Relaxed structures from a DFT study of gaseous GeH3(OtBu); name: (tert-butoxy)germane

They can include metastable forms and fragments. An ion may have rearranged or come apart. Learned potentials proposed many of the starting structures.

The neutral form of GeH3(OtBu) (4 C, 1 Ge, 12 H and 1 O atoms, singlet), relaxed in ωB97X-D3(BJ):
18
pbc="F F F"
Ge 1.489 0.393 -1.849
H 2.681 -0.058 -0.984
H 1.462 1.931 -1.921
H 1.559 -0.22 -3.252
C -0.058 1.225 0.78
C -0.393 -0.152 0.199
C 0.351 -1.255 0.959
C -1.902 -0.395 0.249
O -0.045 -0.218 -1.192
H -0.403 1.302 1.823
H -0.546 2.019 0.193
H 1.029 1.408 0.779
H 0.053 -1.272 2.019
H 1.44 -1.1 0.915
H 0.123 -2.236 0.515
H -2.431 0.391 -0.311
H -2.142 -1.366 -0.21
H -2.267 -0.396 1.289

The cation of GeH3(OtBu) (4 C, 1 Ge, 12 H and 1 O atoms, charge +1, doublet), relaxed in ωB97X-D3(BJ):
18
pbc="F F F"
Ge 0.562 -0.367 -2.444
H 2.008 -0.101 -2.038
H 0.009 0.489 -3.568
H 0.141 -1.831 -2.42
C 0.67 1.338 0.772
C -0.287 0.079 0.346
C 0.431 -1.225 0.661
C -1.626 0.276 1.063
O -0.433 0.352 -0.984
H 0.775 1.206 1.858
H 0.169 2.281 0.528
H 1.637 1.247 0.263
H 0.553 -1.331 1.748
H 1.43 -1.274 0.203
H -0.174 -2.073 0.302
H -2.085 1.236 0.789
H -2.305 -0.54 0.77
H -1.474 0.239 2.15

The anion of GeH3(OtBu) (4 C, 1 Ge, 12 H and 1 O atoms, charge -1, doublet), relaxed in ωB97X-D3(BJ):
18
pbc="F F F"
Ge 1.84 0.29 -1.718
H 3.509 0.316 -1.91
H 1.617 1.848 -1.755
H 1.482 -0.196 -3.163
C -0.126 1.188 0.877
C -0.452 -0.163 0.208
C 0.211 -1.299 1.013
C -1.98 -0.367 0.224
O -0.047 -0.191 -1.127
H -0.526 1.242 1.907
H -0.558 2.01 0.284
H 0.964 1.342 0.915
H -0.131 -1.319 2.064
H 1.306 -1.175 0.993
H -0.025 -2.269 0.543
H -2.468 0.443 -0.342
H -2.228 -1.322 -0.268
H -2.386 -0.379 1.253

The neutral form of GeH2(OtBu) (4 C, 1 Ge, 11 H and 1 O atoms, doublet), relaxed in ωB97X-D3(BJ):
17
pbc="F F F"
Ge -0.759 -2.4 0.562
H -2.201 -2.956 0.634
H -0.038 -2.865 -0.737
C 0.014 0.295 -1.449
C -0.033 0.311 0.082
C 1.343 -0.014 0.672
C -0.522 1.667 0.591
O -1.012 -0.64 0.531
H 0.706 1.064 -1.827
H 0.353 -0.683 -1.823
H -0.988 0.494 -1.858
H 1.717 -0.983 0.3
H 1.286 -0.06 1.771
H 2.079 0.756 0.392
H 0.156 2.475 0.271
H -1.529 1.876 0.198
H -0.574 1.664 1.69

The cation of GeH2(OtBu) (4 C, 1 Ge, 11 H and 1 O atoms, charge +1, singlet), relaxed in ωB97X-D3(BJ):
17
pbc="F F F"
Ge -1.415 -0.936 -1.862
H -0.271 -0.924 -2.864
H -2.827 -1.409 -2.151
C 0.468 1.352 -0.448
C 0.048 0.117 0.339
C 1.077 -1.005 0.267
C -0.35 0.447 1.768
O -1.22 -0.402 -0.28
H 1.359 1.801 0.014
H 0.738 1.103 -1.489
H -0.332 2.107 -0.447
H 2.004 -0.689 0.768
H 0.707 -1.909 0.774
H 1.343 -1.251 -0.776
H -1.14 1.212 1.786
H -0.711 -0.451 2.291
H 0.524 0.837 2.31

The anion of GeH2(OtBu) (4 C, 1 Ge, 11 H and 1 O atoms, charge -1, singlet), relaxed in ωB97X-D3(BJ):
17
pbc="F F F"
Ge -1.289 1.674 -1.832
H -1.004 0.488 -2.907
H -2.482 0.817 -1.132
C 1.687 0.182 0.759
C 0.266 0.117 0.172
C -0.757 0.103 1.323
C 0.123 -1.168 -0.66
O 0.106 1.275 -0.607
H 1.807 1.115 1.332
H 1.9 -0.675 1.424
H 2.426 0.189 -0.059
H -1.777 0.109 0.909
H -0.637 -0.786 1.968
H -0.631 1.009 1.94
H -0.891 -1.238 -1.082
H 0.32 -2.064 -0.044
H 0.832 -1.149 -1.503
